Relaxed structures from a DFT study of 1-methoxy-2-methyl-2-propanol adsorbed on hydroxylated α-Al2O3(0001), with 15.3 bridging OH per nm²

They can include metastable forms and reference structures, such as a clean host or a free molecule. Learned potentials proposed many of the starting structures, and made any amorphous part.

The free adsorbate (C5H12O2), relaxed in r2SCAN+rVV10:
19
C5H12O2
C 2.679 -0.758 -0.042
O 1.32 -0.704 -0.418
C 0.586 0.228 0.354
C -0.824 0.309 -0.222
C -1.6 1.413 0.471
C -1.54 -1.033 -0.101
O -0.727 0.689 -1.598
H 2.787 -1.073 1.004
H 3.164 0.218 -0.165
H 3.167 -1.487 -0.686
H 1.06 1.218 0.295
H 0.559 -0.086 1.408
H -1.715 1.2 1.535
H -1.09 2.37 0.353
H -2.592 1.496 0.026
H -1.659 -1.323 0.945
H -0.975 -1.815 -0.61
H -2.527 -0.96 -0.558
H -0.071 0.102 -1.992

A slab (Al49C5H33O86), relaxed in r2SCAN+rVV10 with the first 35 atoms held:
173
Lattice="12.5758 0 0 -6.2879 10.891 0 0 0 28" pbc="T T F"
Al 0.001 0 5
Al 8.085 1.556 5
Al 3.594 3.112 5
Al -0.897 4.668 5
Al 7.187 6.224 5
Al 2.696 7.78 5
Al -1.796 9.335 5
O 11.002 0.59 5.137
O 1.299 1.069 5.137
O 3.871 1.453 5.137
O 6.511 2.146 5.137
O 9.383 2.625 5.137
O -0.621 3.009 5.137
O 2.019 3.702 5.137
O 4.892 4.181 5.137
O 7.464 4.565 5.137
O -2.472 5.258 5.137
O 0.401 5.737 5.137
O 2.972 6.121 5.137
O 5.612 6.814 5.137
O -4.091 7.293 5.137
O -1.519 7.677 5.137
O 1.121 8.369 5.137
O 3.994 8.848 5.137
O 6.565 9.233 5.137
O -3.37 9.925 5.137
O -0.498 10.404 5.137
O 2.074 10.789 5.137
Al 5.391 1.038 6.002
Al 0.899 2.594 6.002
Al 8.984 4.149 6.002
Al 4.492 5.705 6.002
Al 0.001 7.261 6.002
Al -4.49 8.817 6.002
Al 3.594 10.373 6.002
Al 2.695 0.52 6.28
Al 10.78 2.075 6.281
Al 6.289 3.631 6.282
Al 1.798 5.187 6.281
Al -2.694 6.742 6.28
Al 5.39 8.299 6.282
Al 0.9 9.854 6.28
O 4.276 0.067 7.277
O 6.789 0.56 7.278
O 9.598 0.933 7.28
O -0.217 1.621 7.28
O 2.298 2.115 7.279
O 5.106 2.489 7.281
O 7.868 3.177 7.282
O 10.382 3.671 7.278
O 0.615 4.045 7.279
O 3.377 4.733 7.282
O 5.891 5.227 7.28
O 8.699 5.601 7.279
O -1.114 6.288 7.279
O 1.4 6.783 7.279
O 4.208 7.157 7.28
O 6.97 7.845 7.281
O -3.093 8.338 7.274
O -0.282 8.712 7.276
O 2.479 9.401 7.282
O 4.992 9.894 7.279
O -4.775 10.268 7.278
Al -1.795 9.334 8.138
Al 8.086 1.554 8.153
Al 3.594 3.111 8.155
Al -0.897 4.667 8.151
Al 7.188 6.223 8.153
Al 2.697 7.778 8.153
Al -6.288 10.889 8.151
Al 5.388 1.038 8.61
Al 0.896 2.595 8.61
Al 8.981 4.151 8.612
Al 4.489 5.705 8.613
Al 0 7.261 8.611
Al -4.493 8.817 8.611
Al 3.589 10.374 8.614
O 8.36 0.121 9.468
O 11.185 0.476 9.473
O 1.109 0.962 9.461
O 3.868 1.673 9.469
O 6.694 2.033 9.469
O 9.196 2.521 9.467
O -0.622 3.233 9.463
O 2.203 3.59 9.469
O 4.704 4.075 9.469
O 7.463 4.789 9.466
O -2.289 5.146 9.469
O 0.216 5.632 9.465
O 2.972 6.344 9.466
O 5.796 6.701 9.47
O 8.299 7.189 9.468
O -1.525 7.896 9.453
O 1.305 8.257 9.47
O 3.808 8.745 9.468
O 6.563 9.455 9.463
O -3.183 9.818 9.457
O -0.681 10.297 9.46
Al 2.686 0.517 10.383
Al 10.779 2.074 10.383
Al 6.289 3.629 10.386
Al 1.8 5.185 10.389
Al -2.695 6.741 10.399
Al 5.392 8.299 10.387
Al 0.899 9.85 10.4
Al 12.563 0.018 10.726
Al 8.062 1.573 10.725
Al 3.57 3.126 10.733
Al -0.92 4.693 10.72
Al 7.164 6.245 10.725
Al 2.673 7.801 10.724
Al -1.809 9.339 10.688
O 6.932 0.446 11.611
H 4.841 0.614 11.605
O 9.606 1.101 11.573
O -0.415 1.554 11.618
O 2.433 1.997 11.592
H 0.338 2.172 11.609
O 5.117 2.651 11.567
O 7.663 3.096 11.631
O -2.046 3.557 11.607
O 0.618 4.214 11.573
O 3.17 4.65 11.634
O 6.04 5.11 11.612
O 8.703 5.773 11.576
O -1.324 6.209 11.626
O 1.551 6.666 11.61
O 4.217 7.327 11.571
O 6.767 7.769 11.63
O -2.944 8.239 11.597
H 7.524 8.381 11.639
O -0.282 8.883 11.562
O 2.276 9.322 11.631
O 5.154 9.782 11.624
O -4.756 10.441 11.566
O -2.196 10.879 11.612
H 8.416 3.712 11.651
H 3.925 5.263 11.656
H -0.583 6.837 11.662
H 3.027 9.938 11.654
H 7.297 0.142 12.445
H -1.647 3.279 12.434
H 6.439 4.823 12.437
H 1.943 6.389 12.441
H 5.576 9.474 12.43
H 9.753 1.384 12.475
H 2.662 1.731 12.487
H 5.293 2.902 12.473
H 0.776 4.5 12.473
H 8.879 6.046 12.476
H 4.377 7.597 12.474
H -2.602 8.039 12.473
H -0.208 9.106 12.494
H -4.538 10.633 12.485
H -2.099 10.232 13.166
H 0.232 1.07 13.732
H 4.379 1.546 14.016
O -1.837 9.735 13.981
O 2.078 0.439 14.316
C 0.704 0.648 14.619
H 5.924 0.954 14.64
C 4.862 1.06 14.865
H -6.07 10.588 14.875
C -2.043 10.575 15.109
C -3.537 10.696 15.396
H 0.598 1.332 15.469
H -3.956 9.692 15.548
H 4.749 1.704 15.74
H -0.316 9.766 16.089
H 2.593 0.392 16.313
C -1.381 9.882 16.29
H -1.81 8.888 16.433
H -1.503 10.456 17.21

A slab (Al49C5H33O86), relaxed in r2SCAN+rVV10 with the first 35 atoms held:
173
Lattice="12.5758 0 0 -6.2879 10.891 0 0 0 28" pbc="T T F"
Al 0.001 0 5
Al 8.085 1.556 5
Al 3.594 3.112 5
Al -0.897 4.668 5
Al 7.187 6.224 5
Al 2.696 7.78 5
Al -1.796 9.335 5
O 11.002 0.59 5.137
O 1.299 1.069 5.137
O 3.871 1.453 5.137
O 6.511 2.146 5.137
O 9.383 2.625 5.137
O -0.621 3.009 5.137
O 2.019 3.702 5.137
O 4.892 4.181 5.137
O 7.464 4.565 5.137
O -2.472 5.258 5.137
O 0.401 5.737 5.137
O 2.972 6.121 5.137
O 5.612 6.814 5.137
O -4.091 7.293 5.137
O -1.519 7.677 5.137
O 1.121 8.369 5.137
O 3.994 8.848 5.137
O 6.565 9.233 5.137
O -3.37 9.925 5.137
O -0.498 10.404 5.137
O 2.074 10.789 5.137
Al 5.391 1.038 6.002
Al 0.899 2.594 6.002
Al 8.984 4.149 6.002
Al 4.492 5.705 6.002
Al 0.001 7.261 6.002
Al -4.49 8.817 6.002
Al 3.594 10.373 6.002
Al 2.696 0.519 6.281
Al 10.781 2.075 6.28
Al 6.288 3.632 6.28
Al 1.797 5.187 6.281
Al -2.694 6.743 6.282
Al 5.391 8.299 6.281
Al 0.899 9.854 6.28
O 4.276 0.065 7.282
O 6.788 0.559 7.274
O 9.599 0.933 7.276
O -0.216 1.622 7.282
O 2.297 2.115 7.279
O 5.106 2.489 7.278
O 7.869 3.179 7.277
O 10.382 3.671 7.278
O 0.615 4.045 7.28
O 3.376 4.733 7.28
O 5.891 5.227 7.279
O 8.699 5.6 7.281
O -1.115 6.289 7.282
O 1.399 6.783 7.279
O 4.208 7.156 7.279
O 6.971 7.845 7.282
O -3.092 8.338 7.28
O -0.283 8.712 7.279
O 2.479 9.4 7.279
O 4.993 9.895 7.279
O -4.774 10.268 7.28
Al 8.086 1.555 8.137
Al 0.002 -0.001 8.153
Al 3.593 3.11 8.152
Al -0.897 4.666 8.152
Al 7.187 6.223 8.155
Al 2.696 7.779 8.151
Al -1.794 9.334 8.153
Al 5.388 1.038 8.611
Al 0.895 2.594 8.614
Al 8.981 4.15 8.61
Al 4.489 5.707 8.61
Al -0.002 7.263 8.612
Al -4.493 8.817 8.613
Al 3.593 10.372 8.611
O 8.356 0.116 9.453
O 11.186 0.478 9.47
O 1.113 0.965 9.468
O 3.869 1.676 9.464
O 6.699 2.038 9.457
O 9.2 2.518 9.459
O -0.623 3.232 9.468
O 2.202 3.587 9.472
O 4.702 4.074 9.461
O 7.461 4.785 9.469
O -2.289 5.144 9.469
O 0.213 5.632 9.466
O 2.971 6.345 9.463
O 5.797 6.701 9.469
O 8.298 7.186 9.469
O -1.52 7.9 9.466
O 1.304 8.258 9.469
O 3.809 8.743 9.465
O 6.565 9.456 9.466
O -3.187 9.813 9.47
O -0.684 10.3 9.468
Al 2.697 0.519 10.387
Al 10.78 2.07 10.4
Al 6.279 3.629 10.383
Al 1.796 5.186 10.383
Al -2.693 6.741 10.386
Al 5.393 8.297 10.389
Al 0.898 9.853 10.399
Al 12.555 0.021 10.724
Al 8.073 1.559 10.687
Al 3.581 3.13 10.726
Al -0.92 4.685 10.724
Al 7.163 6.238 10.733
Al 2.673 7.804 10.72
Al -1.819 9.357 10.725
O 6.937 0.459 11.597
H 4.829 0.602 11.64
O 9.599 1.103 11.562
O -0.419 1.543 11.631
O 2.459 2.003 11.624
O 5.125 2.662 11.567
O 7.686 3.099 11.612
O -2.051 3.557 11.61
H 8.435 3.725 11.605
O 0.623 4.213 11.573
O 3.179 4.666 11.618
O 6.027 5.109 11.593
H 3.931 5.284 11.608
O 8.71 5.763 11.567
O -1.32 6.208 11.631
O 1.547 6.669 11.607
O 4.212 7.325 11.573
O 6.764 7.761 11.634
O -2.943 8.222 11.612
O -0.279 8.884 11.576
O 2.269 9.321 11.626
O 5.144 9.777 11.61
O -4.766 10.439 11.571
O -2.216 10.881 11.63
H 0.332 2.159 11.654
H -0.567 6.823 11.651
H 7.518 8.375 11.656
H 3.011 9.949 11.662
H 2.882 1.695 12.43
H -1.686 3.253 12.444
H 1.946 6.391 12.434
H -2.543 7.935 12.437
H 5.536 9.501 12.441
H 7.28 0.259 12.473
H 9.673 1.327 12.493
H 5.343 2.857 12.485
H 0.771 4.494 12.475
H 6.259 4.842 12.487
H 8.886 6.016 12.472
H 4.369 7.612 12.472
H -0.104 9.158 12.476
H -4.606 10.709 12.474
H 7.782 2.449 13.165
H 3.851 4.228 13.737
O 8.045 1.951 13.979
H 8.004 4.652 14.005
O 5.691 3.572 14.315
C 4.323 3.807 14.625
H 9.544 4.047 14.629
H 3.822 2.867 14.893
C 8.483 4.165 14.855
C 7.852 2.797 15.106
C 6.36 2.936 15.396
H 4.234 4.501 15.469
H 5.93 1.937 15.554
H 8.379 4.813 15.728
H 9.572 1.969 16.083
C 8.508 2.099 16.286
H 6.211 3.53 16.311
H 8.068 1.111 16.434
H 8.397 2.678 17.204

A slab (Al49C5H33O86), relaxed in r2SCAN+rVV10 with the first 35 atoms held:
173
Lattice="12.5758 0 0 -6.2879 10.891 0 0 0 28" pbc="T T F"
Al 0.001 0 5
Al 8.085 1.556 5
Al 3.594 3.112 5
Al -0.897 4.668 5
Al 7.187 6.224 5
Al 2.696 7.78 5
Al -1.796 9.335 5
O 11.002 0.59 5.137
O 1.299 1.069 5.137
O 3.871 1.453 5.137
O 6.511 2.146 5.137
O 9.383 2.625 5.137
O -0.621 3.009 5.137
O 2.019 3.702 5.137
O 4.892 4.181 5.137
O 7.464 4.565 5.137
O -2.472 5.258 5.137
O 0.401 5.737 5.137
O 2.972 6.121 5.137
O 5.612 6.814 5.137
O -4.091 7.293 5.137
O -1.519 7.677 5.137
O 1.121 8.369 5.137
O 3.994 8.848 5.137
O 6.565 9.233 5.137
O -3.37 9.925 5.137
O -0.498 10.404 5.137
O 2.074 10.789 5.137
Al 5.391 1.038 6.002
Al 0.899 2.594 6.002
Al 8.984 4.149 6.002
Al 4.492 5.705 6.002
Al 0.001 7.261 6.002
Al -4.49 8.817 6.002
Al 3.594 10.373 6.002
Al 2.695 0.519 6.281
Al 10.78 2.075 6.282
Al 6.289 3.631 6.28
Al 1.796 5.187 6.28
Al -2.694 6.743 6.282
Al 5.391 8.299 6.282
Al 0.899 9.854 6.281
O 4.275 0.066 7.281
O 6.789 0.559 7.278
O 9.598 0.932 7.279
O -0.216 1.621 7.281
O 2.297 2.115 7.276
O 5.107 2.489 7.278
O 7.868 3.177 7.281
O 10.381 3.671 7.279
O 0.614 4.045 7.278
O 3.378 4.734 7.277
O 5.891 5.227 7.279
O 8.7 5.601 7.28
O -1.115 6.289 7.281
O 1.399 6.782 7.279
O 4.208 7.156 7.28
O 6.97 7.845 7.282
O -3.092 8.338 7.279
O -0.284 8.713 7.279
O 2.479 9.4 7.281
O 4.992 9.893 7.28
O -4.775 10.267 7.28
Al 3.592 3.112 8.14
Al 0.002 -0.001 8.154
Al 8.087 1.554 8.15
Al -0.897 4.665 8.153
Al 7.189 6.223 8.152
Al 2.696 7.777 8.152
Al -1.796 9.335 8.151
Al 5.387 1.038 8.611
Al 0.897 2.594 8.614
Al 8.982 4.15 8.612
Al 4.49 5.707 8.61
Al -0.003 7.261 8.612
Al -4.494 8.819 8.614
Al 3.592 10.37 8.612
O 8.361 0.12 9.464
O 11.184 0.476 9.469
O 1.112 0.962 9.467
O 3.866 1.675 9.46
O 6.695 2.033 9.469
O 9.197 2.52 9.467
O -0.624 3.231 9.462
O 2.208 3.599 9.459
O 4.71 4.075 9.462
O 7.463 4.788 9.465
O -2.289 5.144 9.472
O 0.209 5.629 9.465
O 2.968 6.339 9.462
O 5.796 6.7 9.472
O 8.299 7.188 9.468
O -1.519 7.902 9.466
O 1.303 8.259 9.467
O 3.806 8.739 9.469
O 6.563 9.454 9.468
O -3.188 9.814 9.471
O -0.684 10.301 9.466
Al 2.693 0.517 10.404
Al 10.782 2.073 10.386
Al 6.295 3.629 10.386
Al 1.785 5.189 10.389
Al -2.691 6.741 10.389
Al 5.39 8.295 10.395
Al 0.899 9.852 10.385
Al 12.552 0.018 10.726
Al 8.065 1.576 10.721
Al 3.583 3.118 10.694
Al -0.919 4.686 10.73
Al 7.167 6.244 10.724
Al 2.671 7.789 10.723
Al -1.82 9.358 10.72
O 6.945 0.443 11.616
O 9.605 1.098 11.57
O -0.423 1.543 11.626
O 2.433 2.022 11.577
H 0.332 2.156 11.636
O 5.115 2.652 11.561
O 7.665 3.097 11.63
O -2.042 3.552 11.616
O 0.625 4.216 11.566
O 3.198 4.652 11.616
O 6.043 5.109 11.614
H 3.937 5.289 11.625
O 8.707 5.766 11.57
O -1.32 6.211 11.631
O 1.545 6.661 11.591
O 4.213 7.313 11.567
O 6.764 7.763 11.633
O -2.942 8.223 11.611
O -0.28 8.89 11.582
O 2.28 9.321 11.625
O 5.137 9.776 11.612
H 3.038 9.93 11.637
O -4.772 10.439 11.577
O -2.224 10.875 11.63
H 4.801 0.616 11.663
H 8.419 3.711 11.651
H -0.557 6.814 11.652
H 7.517 8.379 11.655
H 7.363 0.161 12.433
H -1.637 3.264 12.438
H 6.448 4.811 12.433
H -2.536 7.934 12.432
H 5.525 9.486 12.441
H 9.774 1.37 12.472
H 2.665 1.872 12.496
H 5.266 2.9 12.473
H 0.793 4.351 12.502
H 8.873 6.029 12.475
H 1.843 6.431 12.482
H 4.347 7.522 12.491
H -0.162 9.223 12.471
H -4.595 10.696 12.482
H 2.734 4.178 13.136
H 1.846 8.492 13.719
O 2.366 3.775 13.966
H 4.569 5.317 13.972
O 2.377 6.635 14.335
C 1.667 7.842 14.576
H 4.951 3.734 14.683
H 0.591 7.643 14.671
C 4.432 4.682 14.848
C 2.95 4.412 15.096
C 2.204 5.709 15.395
H 1.135 5.482 15.518
H 2.022 8.32 15.497
H 4.891 5.176 15.707
H 3.263 2.523 16.065
C 2.757 3.467 16.273
H 2.575 6.153 16.331
H 1.696 3.258 16.42
H 3.166 3.887 17.194

A slab (Al49C5H33O86), relaxed in r2SCAN+rVV10 with the first 35 atoms held:
173
Lattice="12.5758 0 0 -6.2879 10.891 0 0 0 28" pbc="T T F"
Al 0.001 0 5
Al 8.085 1.556 5
Al 3.594 3.112 5
Al -0.897 4.668 5
Al 7.187 6.224 5
Al 2.696 7.78 5
Al -1.796 9.335 5
O 11.002 0.59 5.137
O 1.299 1.069 5.137
O 3.871 1.453 5.137
O 6.511 2.146 5.137
O 9.383 2.625 5.137
O -0.621 3.009 5.137
O 2.019 3.702 5.137
O 4.892 4.181 5.137
O 7.464 4.565 5.137
O -2.472 5.258 5.137
O 0.401 5.737 5.137
O 2.972 6.121 5.137
O 5.612 6.814 5.137
O -4.091 7.293 5.137
O -1.519 7.677 5.137
O 1.121 8.369 5.137
O 3.994 8.848 5.137
O 6.565 9.233 5.137
O -3.37 9.925 5.137
O -0.498 10.404 5.137
O 2.074 10.789 5.137
Al 5.391 1.038 6.002
Al 0.899 2.594 6.002
Al 8.984 4.149 6.002
Al 4.492 5.705 6.002
Al 0.001 7.261 6.002
Al -4.49 8.817 6.002
Al 3.594 10.373 6.002
Al 2.696 0.519 6.281
Al 10.78 2.075 6.28
Al 6.288 3.631 6.282
Al 1.798 5.187 6.281
Al -2.694 6.743 6.281
Al 5.391 8.299 6.281
Al 0.899 9.854 6.281
O 4.275 0.065 7.281
O 6.789 0.559 7.278
O 9.597 0.933 7.279
O -0.218 1.622 7.277
O 2.298 2.116 7.276
O 5.106 2.489 7.28
O 7.869 3.177 7.282
O 10.382 3.671 7.279
O 0.614 4.045 7.279
O 3.378 4.734 7.28
O 5.891 5.226 7.279
O 8.7 5.6 7.28
O -1.114 6.288 7.281
O 1.4 6.783 7.279
O 4.209 7.156 7.279
O 6.971 7.843 7.28
O -3.092 8.337 7.278
O -0.283 8.712 7.279
O 2.478 9.401 7.28
O 4.992 9.895 7.277
O -4.774 10.266 7.277
Al 0.002 0.001 8.147
Al 2.698 7.778 8.149
Al 8.085 1.554 8.151
Al 3.593 3.111 8.154
Al -0.896 4.666 8.151
Al 7.188 6.222 8.152
Al -1.796 9.334 8.151
Al 5.384 1.039 8.614
Al 0.898 2.593 8.61
Al 8.981 4.149 8.611
Al 4.49 5.705 8.613
Al -0.001 7.261 8.611
Al -4.495 8.818 8.611
Al 3.592 10.373 8.611
O 8.362 0.121 9.465
O 11.184 0.48 9.467
O 1.106 0.961 9.453
O 3.865 1.675 9.465
O 6.694 2.033 9.47
O 9.197 2.521 9.469
O -0.621 3.23 9.467
O 2.204 3.594 9.461
O 4.705 4.076 9.47
O 7.463 4.788 9.466
O -2.287 5.144 9.47
O 0.214 5.631 9.466
O 2.971 6.344 9.464
O 5.796 6.7 9.473
O 8.301 7.188 9.467
O -1.518 7.899 9.465
O 1.305 8.257 9.469
O 3.807 8.745 9.466
O 6.558 9.45 9.457
O -3.185 9.808 9.467
O -0.682 10.3 9.466
Al 2.689 0.512 10.395
Al 10.782 2.069 10.388
Al 6.287 3.629 10.388
Al 1.8 5.182 10.383
Al -2.691 6.742 10.383
Al 5.389 8.298 10.396
Al 0.901 9.854 10.386
Al 12.558 0.009 10.711
Al 8.063 1.577 10.721
Al 3.568 3.123 10.729
Al -0.919 4.686 10.721
Al 7.168 6.244 10.722
Al 2.672 7.798 10.717
Al -1.817 9.359 10.722
O 6.945 0.441 11.616
O 9.604 1.103 11.573
O -0.412 1.532 11.643
O 2.419 2.004 11.572
H 0.347 2.144 11.629
O 5.115 2.653 11.566
O 7.664 3.098 11.631
O -2.038 3.55 11.615
H 8.418 3.713 11.648
O 0.621 4.213 11.57
O 3.17 4.649 11.632
O 6.047 5.112 11.621
O 8.71 5.767 11.57
O -1.316 6.208 11.63
O 1.55 6.664 11.611
H -0.558 6.817 11.647
O 4.21 7.323 11.572
O 6.771 7.766 11.627
O -2.927 8.218 11.627
H 7.505 8.404 11.634
O -0.274 8.88 11.571
O 2.278 9.319 11.631
O 5.141 9.781 11.607
H 3.035 9.93 11.643
O -4.767 10.43 11.552
O -2.219 10.875 11.626
H 4.805 0.618 11.655
H 3.925 5.261 11.656
H 7.361 0.149 12.431
H -1.625 3.264 12.433
H 6.464 4.8 12.428
H 1.961 6.37 12.427
H -2.478 7.903 12.416
H -4.648 10.78 12.445
H 9.754 1.387 12.474
H 2.584 1.767 12.487
H 5.27 2.893 12.479
H 0.79 4.479 12.473
H 8.877 6.045 12.47
H 4.349 7.649 12.46
H -0.109 9.159 12.471
H 5.508 9.586 12.478
H -4.618 8.934 13.816
H 0.469 0.769 13.924
H 5.795 7.472 13.949
O 1.429 0.752 14.056
H -2.649 10.381 14.079
H 4.348 8.399 14.469
O 6.079 9.45 14.519
C 5.406 8.209 14.661
C -5.095 9.325 14.724
C -3.008 10.619 15.083
C -4.525 10.694 15.086
H 3.698 0.692 15.376
H -4.901 8.63 15.553
H 5.515 7.824 15.682
H -2.658 9.863 15.788
H 0.12 0.328 16.389
C 1.21 0.294 16.418
H 1.589 1.295 16.626
H -4.777 10.522 17.232

The free adsorbate (C5H12O2), relaxed in r2SCAN+rVV10:
19
C5H12O2
C -2.659 0.539 -0.615
O -1.263 0.437 -0.791
C -0.625 -0.151 0.326
C 0.854 -0.314 -0.006
C 1.549 -1.074 1.108
C 1.509 1.042 -0.247
O 0.968 -1.128 -1.178
H -2.903 1.172 0.248
H -3.113 -0.448 -0.464
H -3.069 0.99 -1.517
H -1.062 -1.139 0.53
H -0.755 0.481 1.217
H 1.491 -0.524 2.049
H 1.091 -2.055 1.241
H 2.599 -1.217 0.855
H 1.463 1.664 0.649
H 1.004 1.572 -1.055
H 2.554 0.898 -0.521
H 0.369 -0.745 -1.83
